Relaxed structures: Zn0.3125Cd0.6875Se/Zn0.5Mg0.5Se on InP(001)

Each layer is strained to the substrate's lattice, and an alloy is one quasirandom cell.

Bulk Zn0.5Mg0.5Se, strained in its (001) plane (Zn0.5Mg0.5Se), relaxed in r2SCAN+rVV10:
{"group": "C2", "cell": {"a": 11.77, "b": 11.77, "c": 11.325, "beta": 90.0}, "sites": [["Mg", "4c", 0.1256, 0.8767, 0.6286], ["Mg", "4c", 0.1258, 0.3736, 0.6293], ["Mg", "4c", 0.1266, 0.6245, 0.8798], ["Mg", "4c", 0.1267, 0.6257, 0.3707], ["Se", "2a", 0, 0.2496, 0], ["Se", "2a", 0, 0.7589, 0], ["Se", "2b", 0, 0.2435, 0.5], ["Se", "2b", 0, 0.7502, 0.5], ["Se", "4c", 0.004, 0.4959, 0.2425], ["Se", "4c", 0.0041, 0.0039, 0.2439], ["Se", "4c", 0.2423, 0.2483, 0.2491], ["Se", "4c", 0.2461, 0.9959, 0.9931], ["Se", "4c", 0.2462, 0.0044, 0.4949], ["Se", "4c", 0.2499, 0.7505, 0.2369], ["Zn", "4c", 0.1216, 0.125, 0.3725], ["Zn", "4c", 0.1218, 0.125, 0.8778], ["Zn", "4c", 0.1253, 0.8787, 0.1208], ["Zn", "4c", 0.1255, 0.371, 0.1225]]}

A superlattice of the two layers (15 Cd, 12 Mg, 48 Se and 21 Zn atoms), relaxed in r2SCAN:
96
Lattice="8.3226 0 0 0 8.3226 0 0 0 35.2328" pbc="T T T"
Zn 4.184 0.032 0.714
Zn 8.304 0.03 0.727
Cd 4.189 4.135 0.691
Zn 8.3 4.132 0.726
Se 2.088 0.019 2.023
Se 6.239 0.095 2.13
Se 1.981 4.158 2.113
Se 6.345 4.065 2.221
Cd 2.078 2.06 3.685
Zn 6.267 2.057 3.653
Cd 2.068 6.278 3.661
Cd 6.256 6.268 3.7
Se 4.283 2.08 5.133
Se 8.216 2.066 5.158
Se 0.024 6.24 5.309
Se 4.139 6.24 5.284
Cd 0.017 0.044 6.844
Cd 4.138 0.051 6.836
Cd 4.142 4.108 6.843
Cd 0.02 4.101 6.85
Se 6.243 0.005 8.407
Se 6.241 4.158 8.431
Se 2.07 0.116 8.5
Se 2.081 4.032 8.526
Zn 2.057 2.057 10.016
Cd 6.27 2.069 10.027
Cd 2.056 6.248 10.005
Cd 6.272 6.256 10.012
Se 4.055 1.979 11.456
Se 0.109 2.086 11.549
Se 4.174 6.342 11.586
Se 8.315 6.236 11.675
Zn 0.006 0.037 12.96
Zn 4.17 0.04 12.964
Zn 0.005 4.124 12.98
Cd 4.176 4.117 13.001
Se 2.086 0.008 14.29
Se 6.251 0.131 14.342
Se 1.966 4.166 14.426
Se 6.372 4.041 14.477
Zn 6.284 2.043 15.926
Cd 6.278 6.291 15.89
Cd 2.056 2.039 15.963
Cd 2.046 6.298 15.959
Se 4.283 2.081 17.38
Se 8.215 2.001 17.475
Se 4.18 6.245 17.502
Se 8.302 6.311 17.596
Mg 4.176 0.038 18.916
Mg 4.177 4.127 18.924
Mg 8.306 4.123 18.941
Zn 8.302 0.03 18.958
Se 2.019 0.018 20.352
Se 6.293 0.055 20.373
Se 2.082 4.147 20.417
Se 6.238 4.106 20.435
Zn 2.055 2.058 21.768
Zn 6.264 2.057 21.797
Zn 2.053 6.266 21.754
Mg 6.262 6.262 21.815
Se 4.15 2.017 23.102
Se 0.009 2.081 23.168
Se 0.081 6.241 23.229
Se 4.078 6.305 23.162
Zn 4.13 0.025 24.541
Mg 4.13 4.14 24.548
Zn 0.03 0.024 24.551
Zn 0.03 4.137 24.562
Se 2.081 0.063 25.944
Se 6.299 4.164 25.928
Se 6.24 8.321 25.863
Se 2.018 4.098 26.011
Zn 2.055 2.056 27.397
Mg 6.261 2.058 27.384
Mg 2.057 6.263 27.405
Mg 6.262 6.264 27.395
Se 0.063 2.023 28.85
Se 4.097 2.084 28.787
Se 4.159 6.239 28.857
Se 0 6.297 28.919
Zn 0.03 0.024 30.299
Mg 4.126 0.024 30.305
Mg 0.034 4.14 30.326
Mg 4.127 4.14 30.323
Se 6.309 0.065 31.668
Se 6.243 4.1 31.758
Se 2.002 8.315 31.777
Se 2.078 4.173 31.87
Zn 6.279 2.049 33.121
Mg 6.279 6.272 33.123
Zn 2.042 2.051 33.165
Zn 2.039 6.275 33.212
Se 4.176 1.961 34.429
Se 4.135 6.367 34.509
Se 8.306 2.078 34.555
Se 0.02 6.245 34.641
